Relaxed surfaces of Zr3Hf2N4 (C2/m)

Miller indices refer to the conventional cell with roughly a = 10.2 Å, b = 4.5 Å, c = 7.3 Å, beta = 135.2°. A slab's termination, or an adsorbate's site, needn't be the most stable one. Unless it was free, the lattice is the bulk crystal's, which may come from another functional.

A (010) slab (10 Hf, 20 N and 15 Zr atoms), relaxed in r2SCAN:
45
Lattice="7.2045 0 0 0.0374 7.2524 0 0 0 24.11" pbc="T T F"
N 4.991 0.716 7.4
N 0.781 2.191 7.444
N 6.461 5.062 7.444
N 2.251 6.536 7.4
Zr 0 0 7.531
Hf 2.807 1.338 7.625
Zr 5.864 2.816 7.582
Zr 1.378 4.437 7.582
Hf 4.435 5.915 7.625
Zr 5.04 0.755 9.786
N 2.871 1.443 9.785
Hf 0.746 2.217 9.793
N 5.82 2.943 9.774
Zr 3.621 3.626 9.779
N 1.422 4.31 9.774
Hf 6.495 5.035 9.793
N 4.371 5.809 9.785
Zr 2.202 6.498 9.786
Zr 0 0 12.055
N 4.99 0.714 12.055
Hf 2.829 1.364 12.055
N 0.776 2.198 12.055
Zr 5.839 2.832 12.055
Zr 1.403 4.421 12.055
N 6.466 5.054 12.055
Hf 4.413 5.888 12.055
N 2.252 6.539 12.055
Zr 5.04 0.755 14.324
N 2.871 1.443 14.325
Hf 0.746 2.217 14.317
N 5.82 2.943 14.336
Zr 3.621 3.626 14.331
N 1.422 4.31 14.336
Hf 6.495 5.035 14.317
N 4.371 5.809 14.325
Zr 2.202 6.498 14.324
Hf 2.807 1.338 16.485
Zr 5.864 2.816 16.528
Zr 1.378 4.437 16.528
Hf 4.435 5.915 16.485
Zr 0 0 16.579
N 4.991 0.716 16.71
N 0.781 2.191 16.667
N 6.461 5.062 16.667
N 2.251 6.536 16.71

A (20-3) slab (10 Hf, 20 N and 15 Zr atoms), relaxed in r2SCAN:
45
Lattice="4.555 0 0 2.2775 11.4772 0 0 0 24.2341" pbc="T T F"
N 2.278 6.904 7.439
N 2.278 2.316 7.483
N 4.556 4.557 7.546
N 4.555 9.169 7.504
Zr 4.555 6.861 7.625
Zr 4.555 11.474 7.603
Hf 4.555 2.422 7.654
Zr 2.278 4.641 7.713
Hf 2.277 9.021 7.679
Zr 2.278 2.276 9.793
N 4.555 2.353 9.784
N 2.278 9.199 9.789
Hf 4.555 9.228 9.824
N 4.555 11.425 9.817
Zr 4.555 0.042 9.865
Hf 4.555 4.533 9.906
N 2.278 4.576 9.897
Zr 2.278 6.864 9.866
Zr 2.277 9.142 12.006
Zr 4.555 2.295 12.117
N 4.555 4.625 12.114
Hf 2.278 4.651 12.13
N 4.555 9.229 12.063
N 2.277 11.442 12.12
Hf 4.555 11.416 12.104
N 2.278 6.838 12.171
Zr 4.555 6.925 12.228
N 2.278 0.014 14.337
Hf 4.555 0.056 14.328
Zr 2.277 2.314 14.441
Zr 4.555 4.548 14.369
N 2.278 4.642 14.417
Hf 2.277 6.839 14.41
N 4.555 6.868 14.445
Zr 4.555 9.203 14.368
N 4.555 2.236 14.45
Zr 4.555 11.425 16.521
Hf 4.555 2.168 16.58
Zr 2.277 4.592 16.631
Hf 4.555 7.046 16.555
Zr 2.277 9.206 16.609
N 4.555 0.033 16.688
N 2.278 6.898 16.73
N 2.277 2.273 16.751
N 4.555 9.162 16.795

A (40-1) slab (10 Hf, 20 N and 15 Zr atoms), relaxed in r2SCAN:
45
Lattice="4.555 0 0 -2.2775 11.3812 0 0 0 24.3472" pbc="T T F"
N 0 2.216 7.464
N 2.278 9.129 7.543
N 0 11.326 7.455
Zr 0 4.517 7.648
N 0 6.865 7.557
Hf 2.278 11.37 7.628
Zr 2.278 2.132 7.705
Zr 2.278 6.928 7.671
Hf 0 9.139 7.738
Hf 0 6.813 9.817
Zr 0 2.298 9.852
N 2.278 2.3 9.909
N 0 4.571 9.857
Hf 2.278 4.565 9.917
N 2.278 6.808 9.852
N 0 9.071 9.85
Zr 2.278 9.068 9.942
Zr 0 11.369 9.902
N 0 2.247 12.146
Hf 2.278 2.262 12.055
N 2.278 4.504 12.109
N 2.278 0.03 12.201
Zr 0 4.504 12.192
Zr 2.278 6.829 12.174
Zr 0 9.154 12.155
N 2.278 9.154 12.238
Hf 0 0.015 12.293
Zr 0 2.289 14.445
Zr 2.278 4.59 14.405
Hf 2.278 9.093 14.431
N 2.278 11.358 14.439
N 0 4.587 14.497
Hf 0 6.845 14.53
N 2.278 6.85 14.496
N 0 9.087 14.491
Zr 0 11.36 14.495
Zr 0 0.144 16.642
Hf 0 4.519 16.61
Hf 2.278 2.288 16.72
Zr 2.278 6.73 16.676
Zr 0 9.142 16.699
N 2.278 4.529 16.804
N 0 6.793 16.79
N 2.278 0.061 16.883
N 0 2.332 16.892
